Relaxed surfaces of CoPd2 (Immm)

Miller indices refer to the conventional cell with roughly a = 2.7 Å, b = 3.8 Å, c = 8.2 Å. A slab's termination, or an adsorbate's site, needn't be the most stable one. Unless it was free, the lattice is the bulk crystal's, which may come from another functional.

A (103) slab (6 Co and 12 Pd atoms, net moment 16.5 μB), relaxed in r2SCAN:
18
Lattice="3.7542 0 0 -1.8771 5.7663 0 0 0 23.9525" pbc="T T F"
Pd 0 0.129 7.141
Pd 0 3.786 7.094
Co 1.877 1.927 7.337
Co 1.877 0.039 9.03
Pd 0 1.97 9.077
Pd 1.877 3.953 9.096
Pd 0 0.059 10.983
Co 0 3.96 10.987
Pd 1.877 2.055 11.05
Pd 1.877 3.944 12.902
Pd 1.877 0.173 12.969
Co 0 2.039 12.965
Co 0 0.194 14.922
Pd 1.877 2.046 14.856
Pd 0 4.029 14.875
Co 1.877 4.072 16.616
Pd 1.877 0.104 16.812
Pd 0 2.213 16.858

A (213) slab (9 Co and 18 Pd atoms, net moment 25.1 μB), relaxed in r2SCAN:
27
Lattice="4.7111 0 0 2.218 7.6646 0 0 0 23.5355" pbc="T T F"
Pd 3.149 3.706 7.182
Pd 2.047 6.298 7.164
Co 3.985 1.213 7.429
Pd 1.628 0.444 8.176
Pd 5.485 3.074 8.243
Co 4.578 5.589 8.332
Co 3.132 2.371 9.425
Pd 2.348 4.896 9.473
Pd 6.123 7.442 9.481
Pd 0.872 1.649 10.576
Pd 4.659 4.234 10.614
Co 3.874 6.769 10.64
Pd 3.173 0.999 11.732
Co 2.39 3.525 11.768
Pd 6.318 6.051 11.804
Co 0.907 0.281 12.895
Pd 4.832 2.815 12.921
Pd 3.908 5.4 12.959
Pd 2.432 2.154 14.063
Co 1.648 4.679 14.11
Pd 5.586 7.273 14.055
Co 4.914 1.461 15.204
Pd 4.007 3.976 15.293
Pd 3.153 6.606 15.36
Co 5.507 5.837 16.106
Pd 2.733 0.752 16.371
Pd 1.631 3.344 16.354

A (123) slab (8 Co and 16 Pd atoms, net moment 22.4 μB), relaxed in r2SCAN:
24
Lattice="4.7111 0 0 -0.0515 6.5765 0 0 0 23.7241" pbc="T T F"
Pd 4.497 6.541 7.113
Pd 1.622 2.097 7.215
Co 3.119 4.392 7.393
Pd 0.827 4.394 8.399
Co 2.385 0 8.491
Pd 3.933 2.209 8.478
Pd 0.136 0.017 9.816
Co 1.634 2.229 9.808
Pd 3.126 4.411 9.874
Pd 2.443 0.1 11.164
Pd 4.094 2.248 11.227
Co 0.877 4.488 11.218
Co 0.189 0.102 12.507
Pd 1.683 2.342 12.497
Pd 3.335 4.49 12.56
Pd 2.652 0.179 13.85
Co 4.144 2.361 13.916
Pd 0.93 4.573 13.908
Pd 1.845 2.381 15.246
Co 3.392 4.59 15.233
Pd 0.24 0.196 15.325
Co 2.659 0.197 16.331
Pd 4.156 2.493 16.509
Pd 1.229 4.625 16.611

A (111) slab (20 Co and 40 Pd atoms, net moment 55.1 μB), relaxed in r2SCAN:
60
Lattice="4.6242 0 0 -1.4715 16.9941 0 0 0 24.8688" pbc="T T F"
Co -1.376 16.889 7.435
Pd 0.909 15.786 7.542
Pd 3.847 7.249 7.596
Pd 1.537 5.812 7.91
Pd 3.191 14.351 7.919
Co 3.862 4.571 8.299
Co 0.895 13.119 8.336
Pd 1.482 3.212 8.423
Pd 3.134 11.773 8.492
Pd 3.79 1.853 8.693
Pd 0.809 10.388 8.808
Co 1.576 0.599 9.234
Co 3.194 9.094 9.29
Pd 0.901 7.849 9.595
Pd 2.421 16.336 9.739
Pd 3.167 6.392 10.027
Pd 0.129 14.926 10.048
Co 0.829 5.075 10.254
Co 2.437 13.598 10.343
Pd 3.081 3.765 10.588
Pd 0.082 12.313 10.639
Pd 0.767 2.38 10.927
Pd 2.392 10.911 10.974
Co 3.147 1.149 11.382
Co 0.133 9.655 11.354
Pd 2.463 8.382 11.749
Pd -0.569 16.874 11.801
Pd 0.155 6.961 12.094
Pd 1.724 15.443 12.191
Co 2.411 5.662 12.417
Co -0.625 14.159 12.452
Pd 0.062 4.379 12.678
Pd 1.631 12.86 12.775
Pd 2.355 2.947 13.067
Pd -0.677 11.44 13.12
Co 0.111 1.679 13.487
Co 1.654 10.167 13.515
Pd 2.491 0.447 13.941
Pd -0.606 8.911 13.895
Pd 1.704 7.509 14.229
Pd -1.294 16.056 14.281
Co 3.974 6.224 14.526
Co 0.957 14.746 14.614
Pd 1.657 4.895 14.821
Pd 3.243 13.429 14.841
Pd 3.99 3.485 15.13
Pd 0.885 11.972 15.274
Co 1.682 2.229 15.635
Co 3.216 10.728 15.579
Pd 0.977 9.434 16.061
Pd 4.092 0.974 16.175
Pd 3.277 8.049 16.377
Pd 0.304 16.609 16.446
Co 0.892 6.703 16.533
Co 2.548 15.25 16.57
Pd 3.219 5.47 16.95
Pd 0.249 14.01 16.958
Pd 0.877 4.035 17.327
Pd 2.563 12.572 17.273
Co 3.162 2.933 17.433

A (211) slab (18 Co and 36 Pd atoms, net moment 49.7 μB), relaxed in r2SCAN:
54
Lattice="7.0981 0 0 -1.2555 9.3383 0 0 0 25.5785" pbc="T T F"
Co -1.042 9.328 7.489
Pd 1.066 2.388 7.625
Pd 0.346 7.12 7.608
Pd 2.658 0.266 7.95
Pd 1.842 4.966 7.998
Co 3.517 2.747 8.546
Co 2.828 7.473 8.546
Pd 5.167 0.581 8.689
Pd 4.418 5.194 8.785
Pd 6.03 3.106 9.158
Pd 5.3 7.69 9.208
Co 0.57 0.856 9.685
Co -0.133 5.526 9.653
Pd 1.498 3.293 10.119
Pd 0.8 7.967 10.089
Pd 3.077 1.143 10.486
Pd 2.374 5.834 10.502
Co 4.028 3.622 10.878
Co 3.365 8.302 10.875
Pd 5.649 1.414 11.284
Pd 4.978 6.044 11.321
Pd 6.518 3.939 11.739
Pd 5.862 8.605 11.755
Co 1.04 1.692 12.148
Co 0.407 6.362 12.189
Pd 2.002 4.138 12.62
Pd 1.367 8.798 12.584
Pd 3.544 2.02 12.959
Pd 2.924 6.698 12.995
Co 4.506 4.466 13.43
Co 3.884 9.134 13.39
Pd 6.126 2.219 13.84
Pd 5.526 6.891 13.824
Pd 0.568 0.114 14.258
Pd -0.103 4.744 14.295
Co 1.518 2.536 14.7
Co 0.925 7.194 14.704
Pd 3.172 0.324 15.077
Pd 2.469 5.015 15.093
Pd 4.047 2.865 15.46
Pd 3.491 7.53 15.489
Co 5.679 0.632 15.926
Co 4.976 5.302 15.894
Pd 6.614 3.052 16.421
Pd -1.009 7.807 16.37
Pd 1.128 0.964 16.793
Pd 0.379 5.577 16.89
Co 2.029 3.411 17.032
Co 1.462 8.023 17.032
Pd 3.703 1.192 17.581
Pd 2.888 5.892 17.629
Pd 4.479 3.77 17.953
Pd 3.945 8.376 17.97
Co 5.333 6.169 18.089

A (130) slab (10 Co and 20 Pd atoms, net moment 27.6 μB), relaxed in r2SCAN:
30
Lattice="6.0642 0 0 0.5073 6.0429 0 0 0 24.4984" pbc="T T F"
Pd 4.134 1.995 7.196
Pd 2.333 3.953 7.196
Co 0.005 0.005 7.376
Pd 5.962 3.655 8.212
Pd 4.141 5.636 8.212
Co 1.769 1.627 8.263
Co 3.592 3.303 9.401
Pd 5.457 1.269 9.455
Pd 1.721 5.332 9.455
Pd 3.007 0.968 10.538
Pd 1.216 2.916 10.538
Co 5.38 4.948 10.491
Co 0.654 0.602 11.711
Pd 4.815 2.64 11.705
Pd 3.033 4.577 11.705
Pd 4.335 0.198 12.793
Co 2.431 2.235 12.787
Pd 0.559 4.303 12.793
Pd 6.142 1.869 13.96
Co 4.276 3.932 14.008
Pd 2.376 5.964 13.96
Pd 3.692 1.568 15.044
Pd 1.872 3.548 15.044
Co 6.065 5.577 15.098
Co 1.316 1.21 16.235
Pd 5.516 3.244 16.286
Pd 3.694 5.225 16.286
Co 3.08 2.832 17.122
Pd 5.015 0.842 17.302
Pd 1.259 4.927 17.302

A (031) slab (18 Co and 36 Pd atoms, net moment 49.4 μB), relaxed in r2SCAN:
54
Lattice="2.6999 0 0 0 24.9129 0 0 0 25.414" pbc="T T F"
Co 0 24.79 7.344
Pd 0 22.164 7.595
Pd 1.35 9.645 7.743
Pd 1.35 6.952 7.912
Pd 0 19.481 8.031
Co 1.35 4.322 8.485
Pd 1.35 1.691 8.559
Co 0 16.853 8.647
Pd 0 14.223 8.759
Pd 0 11.59 9.091
Pd 1.35 23.89 9.269
Co 0 8.523 9.571
Co 1.35 21.118 9.6
Pd 0 5.893 10.044
Pd 1.35 18.42 10.165
Pd 0 3.221 10.41
Pd 1.35 15.757 10.57
Co 0 0.611 10.784
Co 1.35 13.12 10.773
Pd 1.35 10.257 11.088
Pd 0 22.734 11.299
Pd 1.35 7.646 11.665
Pd 0 20.161 11.731
Co 1.35 4.856 12.051
Co 0 17.321 12.211
Pd 1.35 2.142 12.527
Pd 0 14.62 12.65
Pd 0 11.991 12.764
Pd 1.35 24.468 12.887
Co 0 9.289 13.203
Co 1.35 21.754 13.363
Pd 0 6.449 13.683
Pd 1.35 18.964 13.749
Pd 0 3.877 14.115
Pd 1.35 16.353 14.326
Co 0 1.086 14.63
Co 1.35 13.49 14.641
Pd 1.35 10.853 14.844
Pd 0 23.389 15.004
Pd 1.35 8.19 15.249
Pd 0 20.717 15.37
Co 1.35 5.492 15.814
Co 0 18.087 15.843
Pd 1.35 2.72 16.146
Pd 0 15.02 16.323
Pd 0 12.387 16.655
Co 0 9.758 16.767
Pd 1.35 0.006 16.855
Co 1.35 22.288 16.929
Pd 0 7.129 17.383
Pd 1.35 19.658 17.502
Pd 1.35 16.965 17.671
Pd 0 4.446 17.819
Co 0 1.82 18.07

A (213) slab (18 Co and 36 Pd atoms, net moment 50.2 μB), relaxed in r2SCAN:
54
Lattice="8.0599 0 0 2.9146 8.9602 0 0 0 24.6877" pbc="T T F"
Pd 8.145 4.987 7.227
Pd 5.345 4.951 7.312
Co 2.768 4.789 7.444
Pd 4.078 2.779 8.241
Pd 1.332 2.802 8.283
Pd 2.906 7.166 8.285
Pd 5.774 7.504 8.288
Co 6.794 2.906 8.427
Co 8.341 7.22 8.461
Pd 5.416 0.684 9.227
Pd 8.127 0.745 9.333
Co 2.755 0.803 9.458
Co 4.167 5.224 9.536
Pd 9.512 5.265 9.535
Pd 6.781 5.276 9.577
Pd 2.725 3.145 10.605
Pd 5.439 3.17 10.574
Co 8.136 3.159 10.58
Pd 4.296 7.625 10.594
Co 9.687 7.671 10.626
Pd 7.033 7.783 10.655
Pd 1.379 1.134 11.712
Pd 6.701 1.052 11.669
Co 4.072 1.132 11.769
Co 5.526 5.603 11.815
Pd 2.885 5.652 11.776
Pd 8.188 5.599 11.858
Pd 6.846 3.54 12.829
Co 1.448 3.537 12.872
Pd 4.089 3.488 12.911
Co 2.902 8.008 12.919
Pd 5.595 8.006 12.976
Pd 8.333 8.088 13.019
Pd 8.001 1.357 14.032
Pd 2.678 1.515 14.093
Co 5.347 1.469 14.062
Pd 4.249 5.995 14.082
Co 6.898 5.98 14.108
Pd 9.595 5.97 14.113
Pd 8.253 3.864 15.111
Co 2.807 3.916 15.152
Pd 5.523 3.875 15.153
Co 4.219 8.336 15.229
Pd 6.907 8.395 15.355
Pd 9.618 8.456 15.461
Co 6.693 1.92 16.227
Co 8.24 6.234 16.26
Pd 1.2 1.636 16.4
Pd 4.068 1.973 16.403
Pd 5.642 6.338 16.404
Pd 2.896 6.361 16.447
Co 4.206 4.351 17.243
Pd 1.629 4.189 17.376
Pd 6.889 4.153 17.461

A (215) slab (22 Co and 44 Pd atoms, net moment 61.3 μB), relaxed in r2SCAN:
66
Lattice="7.0981 0 0 -3.3095 11.668 0 0 0 25.3319" pbc="T T F"
Pd 0.632 2.589 7.522
Pd -1.284 8.579 7.534
Co -3.148 11.611 7.503
Pd -0.647 11.251 7.848
Pd 1.151 5.368 7.904
Co 3.013 2.072 8.298
Pd 3.773 4.51 8.336
Co 1.133 7.878 8.311
Pd 1.913 10.339 8.31
Pd 5.46 1.432 8.587
Pd 3.61 7.294 8.648
Co -0.918 3.982 9.096
Co -2.726 9.876 9.184
Pd -0.847 6.617 9.329
Pd 1.063 0.928 9.574
Pd 1.573 3.629 9.902
Pd -0.239 9.421 9.851
Co 3.577 0.314 10.178
Co 1.725 6.189 10.212
Pd 4.165 2.89 10.448
Pd 2.336 8.744 10.466
Pd 2.739 11.391 10.73
Pd 4.195 5.613 10.784
Co -0.51 2.332 11.063
Co -2.295 8.185 11.107
Pd -0.275 4.945 11.408
Pd -1.737 10.822 11.527
Pd 0.166 7.647 11.804
Pd 2.02 1.874 11.922
Co 0.763 10.256 12.188
Co 2.263 4.468 12.264
Pd 4.608 1.163 12.464
Pd 2.771 7.038 12.511
Pd 3.254 9.708 12.821
Pd 4.726 3.914 12.868
Co -0.026 0.609 13.068
Co -1.836 6.489 13.144
Pd 0.216 3.204 13.41
Pd -1.239 9.099 13.528
Pd 0.664 5.924 13.805
Pd 2.511 0.133 13.924
Co 1.222 8.561 14.225
Co 2.746 2.746 14.269
Pd 1.83 11.133 14.547
Pd 3.286 5.354 14.602
Pd 5.169 2.188 14.884
Pd 3.689 8.002 14.866
Co -2.798 10.557 15.12
Co -1.341 4.764 15.154
Pd 0.663 1.449 15.43
Pd -0.834 7.325 15.481
Pd 1.173 4.15 15.758
Pd -0.226 10.128 16.003
Co 1.653 6.87 16.148
Co 3.154 1.096 16.236
Pd 3.874 3.645 16.745
Pd 2.415 9.452 16.684
Pd 5.561 0.567 16.996
Co -0.777 3.006 17.034
Pd 4.112 6.407 17.022
Co -2.207 8.867 17.021
Pd -2.224 11.378 17.428
Pd -0.426 5.495 17.484
Pd 1.604 2.489 17.81
Co 2.075 5.135 17.829
Pd 0.211 8.167 17.798
